Relaxed structures: Ti3Ir2Si3

One point defect at a time was put into Ti3Ir2Si3: Si vacancy (next to 2 Ir and 7 Ti); Ti-on-Si antisite (next to 2 Ir and 7 Ti); Ti vacancy (10-fold site). The perfect cell has 48 atoms. Its lattice was held, and the atoms relaxed.

A neutral Si vacancy (next to 2 Ir and 7 Ti) in Ti3Ir2Si3 (Cmcm), 48-atom cell, relaxed in r2SCAN:
{"group": "Amm2", "cell": {"a": 12.38, "b": 11.456, "c": 10.03}, "sites": [["Ir", "4c", 0.1642, 0, 0.0612], ["Ir", "4c", 0.3389, 0, 0.6087], ["Ir", "8f", 0.1617, 0.1681, 0.5597], ["Ir", "8f", 0.3377, 0.1659, 0.1068], ["Si", "2a", 0, 0, 0.1905], ["Si", "4c", 0.2037, 0, 0.4354], ["Si", "4c", 0.3002, 0, 0.2361], ["Si", "4d", 0, 0.1663, 0.6946], ["Si", "4e", 0.5, 0.1752, 0.9737], ["Si", "8f", 0.2048, 0.1655, 0.9338], ["Si", "8f", 0.2969, 0.1689, 0.7333], ["Ti", "2a", 0, 0, 0.4854], ["Ti", "2b", 0.5, 0, 0.1525], ["Ti", "4c", 0.1358, 0, 0.7666], ["Ti", "4c", 0.3703, 0, 0.8972], ["Ti", "4d", 0, 0.1682, 0.9825], ["Ti", "4e", 0.5, 0.1435, 0.6768], ["Ti", "8f", 0.1356, 0.1664, 0.2675], ["Ti", "8f", 0.3597, 0.1624, 0.407]]}

A neutral Si vacancy (next to 2 Ir and 7 Ti) in Ti3Ir2Si3 (Cmcm), 48-atom cell, relaxed in PBEsol:
{"group": "Amm2", "cell": {"a": 12.316, "b": 11.433, "c": 9.974}, "sites": [["Ir", "4c", 0.1644, 0, 0.0612], ["Ir", "4c", 0.3401, 0, 0.6085], ["Ir", "8f", 0.1619, 0.168, 0.5598], ["Ir", "8f", 0.3377, 0.1659, 0.1064], ["Si", "2a", 0, 0, 0.1933], ["Si", "4c", 0.2034, 0, 0.4351], ["Si", "4c", 0.3008, 0, 0.2362], ["Si", "4d", 0, 0.1664, 0.6967], ["Si", "4e", 0.5, 0.1737, 0.9703], ["Si", "8f", 0.2039, 0.1658, 0.9332], ["Si", "8f", 0.2977, 0.1689, 0.7335], ["Ti", "2a", 0, 0, 0.4872], ["Ti", "2b", 0.5, 0, 0.1528], ["Ti", "4c", 0.1362, 0, 0.7664], ["Ti", "4c", 0.3682, 0, 0.8971], ["Ti", "4d", 0, 0.1678, 0.9853], ["Ti", "4e", 0.5, 0.146, 0.6758], ["Ti", "8f", 0.136, 0.1663, 0.2675], ["Ti", "8f", 0.361, 0.1622, 0.4064]]}

A neutral Ti-on-Si antisite (next to 2 Ir and 7 Ti) in Ti3Ir2Si3 (Cmcm), 48-atom cell, relaxed in r2SCAN:
{"group": "Amm2", "cell": {"a": 12.38, "b": 11.456, "c": 10.03}, "sites": [["Ir", "4c", 0.1646, 0, 0.0601], ["Ir", "4c", 0.3367, 0, 0.6075], ["Ir", "8f", 0.1616, 0.1676, 0.5586], ["Ir", "8f", 0.3358, 0.1654, 0.1093], ["Si", "2a", 0, 0, 0.188], ["Si", "4c", 0.2043, 0, 0.4359], ["Si", "4c", 0.2992, 0, 0.2385], ["Si", "4d", 0, 0.1682, 0.6919], ["Si", "4e", 0.5, 0.1658, 0.9761], ["Si", "8f", 0.2036, 0.1657, 0.9332], ["Si", "8f", 0.2942, 0.166, 0.7315], ["Ti", "2a", 0, 0, 0.4825], ["Ti", "2b", 0.5, 0, 0.1745], ["Ti", "2b", 0.5, 0, 0.4716], ["Ti", "4c", 0.13, 0, 0.7671], ["Ti", "4c", 0.3663, 0, 0.8977], ["Ti", "4d", 0, 0.1681, 0.9808], ["Ti", "4e", 0.5, 0.1759, 0.6902], ["Ti", "8f", 0.134, 0.1647, 0.2664], ["Ti", "8f", 0.3608, 0.1758, 0.3989]]}

A neutral Ti-on-Si antisite (next to 2 Ir and 7 Ti) in Ti3Ir2Si3 (Cmcm), 48-atom cell, relaxed in PBEsol:
{"group": "Amm2", "cell": {"a": 12.316, "b": 11.433, "c": 9.974}, "sites": [["Ir", "4c", 0.165, 0, 0.0605], ["Ir", "4c", 0.3371, 0, 0.6067], ["Ir", "8f", 0.1616, 0.1676, 0.5589], ["Ir", "8f", 0.3356, 0.1653, 0.1088], ["Si", "2a", 0, 0, 0.1906], ["Si", "4c", 0.203, 0, 0.4354], ["Si", "4c", 0.3006, 0, 0.2395], ["Si", "4d", 0, 0.1682, 0.6947], ["Si", "4e", 0.5, 0.1658, 0.9737], ["Si", "8f", 0.2025, 0.1657, 0.9325], ["Si", "8f", 0.2952, 0.1659, 0.7316], ["Ti", "2a", 0, 0, 0.4853], ["Ti", "2b", 0.5, 0, 0.1714], ["Ti", "2b", 0.5, 0, 0.469], ["Ti", "4c", 0.1305, 0, 0.7673], ["Ti", "4c", 0.3658, 0, 0.8975], ["Ti", "4d", 0, 0.1676, 0.9835], ["Ti", "4e", 0.5, 0.176, 0.6882], ["Ti", "8f", 0.1344, 0.1646, 0.2665], ["Ti", "8f", 0.3606, 0.1756, 0.3992]]}

A neutral Ti vacancy (10-fold site) in Ti3Ir2Si3 (Cmcm), 48-atom cell, relaxed in r2SCAN:
47
Lattice="5.7279 -5.0148 0 -5.7279 -5.0148 0 0 0 -12.38" pbc="T T T"
Si 1.909 -3.982 -11.872
Si 0.013 -9.05 -11.773
Si -1.923 -4.035 -11.773
Ir -1.892 -7.799 -11.286
Ir 1.909 -7.804 -11.332
Ir -0.017 -2.784 -11.286
Ti 0.004 -5.701 -10.945
Ti 3.815 -5.701 -10.945
Ti -0.076 -8.437 -9.266
Si 1.909 -6.46 -9.296
Si -2.001 -6.39 -9.343
Ti 1.909 -3.477 -9.327
Ti -1.833 -3.422 -9.266
Si 0.092 -1.375 -9.343
Ti -0.022 -5.69 -7.634
Ti 3.841 -5.69 -7.634
Ti -3.819 -5.696 -7.546
Ir -1.894 -7.769 -7.288
Ir 1.909 -7.77 -7.277
Ir -0.015 -2.754 -7.288
Si 1.909 -4.005 -6.79
Si 0.006 -9.023 -6.74
Si -1.915 -4.009 -6.74
Si -1.911 -6.027 -5.623
Si 1.909 -6.011 -5.641
Si 0.002 -1.012 -5.623
Ir 0.006 -7.275 -5.099
Ir -1.916 -2.26 -5.099
Ir 1.909 -2.279 -5.128
Ti -0.002 -4.34 -4.765
Ti 3.821 -4.34 -4.765
Ti -3.819 -4.34 -4.746
Si 0.006 -8.606 -3.074
Ti -1.888 -6.517 -3.087
Ti 1.909 -6.507 -3.105
Si -1.915 -3.592 -3.074
Si 1.909 -3.605 -3.11
Ti -0.021 -1.502 -3.087
Ti -3.819 -4.384 -1.434
Ti -0.006 -4.357 -1.435
Ti 3.825 -4.357 -1.435
Ir 1.909 -2.232 -1.161
Ir -0.015 -7.271 -1.052
Ir -1.894 -2.256 -1.052
Si 1.909 -6.039 -0.563
Si -1.93 -6.052 -0.513
Si 0.021 -1.037 -0.513

A neutral Ti vacancy (10-fold site) in Ti3Ir2Si3 (Cmcm), 48-atom cell, relaxed in PBEsol:
47
Lattice="5.7163 -4.9869 0 -5.7163 -4.9869 0 0 0 -12.3156" pbc="T T T"
Si 1.905 -3.966 -11.798
Si 0.018 -9.014 -11.692
Si -1.924 -4.028 -11.692
Ir 1.905 -7.757 -11.268
Ir -1.886 -7.756 -11.229
Ir -0.019 -2.769 -11.229
Ti 0.006 -5.668 -10.893
Ti 3.805 -5.668 -10.893
Si -2 -6.329 -9.301
Ti 1.905 -3.442 -9.279
Si 0.095 -1.342 -9.301
Ti -0.07 -8.37 -9.217
Si 1.905 -6.393 -9.244
Ti -1.835 -3.383 -9.217
Ti -0.028 -5.654 -7.593
Ti 3.839 -5.653 -7.593
Ti -3.811 -5.662 -7.503
Ir -1.892 -7.715 -7.248
Ir 1.905 -7.717 -7.234
Ir -0.013 -2.728 -7.248
Si 1.905 -3.984 -6.769
Si 0.006 -8.973 -6.718
Si -1.911 -3.986 -6.718
Si -1.909 -5.984 -5.579
Si 1.905 -5.967 -5.598
Si 0.003 -0.997 -5.579
Ir 0.005 -7.232 -5.076
Ir 1.905 -2.266 -5.099
Ir -1.911 -2.245 -5.076
Ti -3.811 -4.313 -4.726
Ti -0.004 -4.314 -4.745
Ti 3.815 -4.314 -4.745
Si 0.005 -8.58 -3.061
Ti -1.887 -6.503 -3.071
Ti 1.905 -6.501 -3.088
Si -1.91 -3.593 -3.061
Si 1.905 -3.617 -3.094
Ti -0.019 -1.517 -3.071
Ti -3.811 -4.361 -1.429
Ti -0.012 -4.338 -1.42
Ti 3.823 -4.338 -1.42
Ir 1.905 -2.232 -1.155
Ir -0.015 -7.241 -1.042
Ir -1.891 -2.254 -1.042
Si 1.905 -6.004 -0.572
Si -1.926 -6.018 -0.527
Si 0.021 -1.031 -0.527
